Relaxed crystal structures

Ag2HgSnSe2S2 (C2), relaxed in HSE06+D3:
{"group": "C2", "cell": {"a": 13.354, "b": 5.762, "c": 5.802, "beta": 115.39}, "sites": [["Ag", "4c", 0.2498, 0, 0.2861], ["Hg", "2a", 0, 0.5237, 0], ["Sn", "2b", 0, 0.022, 0.5], ["Se", "4c", 0.1301, 0.7725, 0.8631], ["S", "4c", 0.1162, 0.2518, 0.3691]]}

Hg2CdZnS4 (I-42m), relaxed in HSE06+D3:
{"group": "I-42m", "cell": {"a": 5.722, "c": 11.355}, "sites": [["Hg", "4d", 0, 0.5, 0.25], ["Cd", "2a", 0, 0, 0], ["Zn", "2b", 0, 0, 0.5], ["S", "8i", 0.236, 0.236, 0.3826]]}

Hg2CdZnS4 (I-4), relaxed in HSE06+D3:
{"group": "I-4", "cell": {"a": 5.709, "c": 11.403}, "sites": [["Hg", "2a", 0, 0, 0], ["Hg", "2c", 0, 0.5, 0.25], ["Cd", "2d", 0, 0.5, 0.75], ["Zn", "2b", 0, 0, 0.5], ["S", "8g", 0.2358, 0.2332, 0.3813]]}

Cu2HgIn2S5 (Cm), relaxed in HSE06+D3:
{"group": "Cm", "cell": {"a": 20.474, "b": 3.934, "c": 5.523, "beta": 105.38}, "sites": [["Cu", "2a", 0, 0, 0], ["Cu", "2a", 0.1911, 0, 0.1932], ["Hg", "2a", 0.4035, 0, 0.4143], ["In", "2a", 0.5949, 0, 0.6047], ["In", "2a", 0.7926, 0, 0.8051], ["S", "2a", 0.0952, 0, 0.3365], ["S", "2a", 0.2878, 0, 0.5285], ["S", "2a", 0.4996, 0, 0.7893], ["S", "2a", 0.6943, 0, 0.977], ["S", "2a", 0.9002, 0, 0.1242]]}

Cu2HgIn2S5 (C2221), relaxed in HSE06+D3:
{"group": "C222_1", "cell": {"a": 28.059, "b": 5.535, "c": 5.521}, "sites": [["In", "4a", 0.0487, 0, 0], ["Hg", "4a", 0.2501, 0, 0], ["Cu", "4a", 0.4518, 0, 0], ["In", "4a", 0.6464, 0, 0], ["Cu", "4a", 0.8561, 0, 0], ["S", "4b", 0, 0.2717, 0.25], ["S", "8c", 0.0969, 0.7476, 0.2715], ["S", "8c", 0.1934, 0.2354, 0.2641]]}

HgBeS2 (I-42d), relaxed in HSE06+D3:
{"group": "I-42d", "cell": {"a": 5.401, "c": 10.072}, "sites": [["Hg", "4a", 0, 0, 0], ["Be", "4b", 0, 0, 0.5], ["S", "8d", 0.318, 0.25, 0.125]]}

HgCd4S5 (R3m), relaxed in HSE06+D3:
{"group": "R3m", "cell": {"a": 4.114, "c": 50.319}, "sites": [["Hg", "3a", 0, 0, 0], ["Cd", "3a", 0, 0, 0.1997], ["Cd", "3a", 0, 0, 0.4], ["Cd", "3a", 0, 0, 0.5995], ["Cd", "3a", 0, 0, 0.7999], ["S", "3a", 0, 0, 0.0502], ["S", "3a", 0, 0, 0.2497], ["S", "3a", 0, 0, 0.45], ["S", "3a", 0, 0, 0.6495], ["S", "3a", 0, 0, 0.8499]]}

HgCd4S5 (I-4), relaxed in HSE06+D3:
{"group": "I-4", "cell": {"a": 9.193, "c": 5.816}, "sites": [["Hg", "2a", 0, 0, 0], ["Cd", "8g", 0.1997, 0.4, 0.0007], ["S", "2c", 0, 0.5, 0.25], ["S", "8g", 0.2012, 0.8995, 0.2515]]}
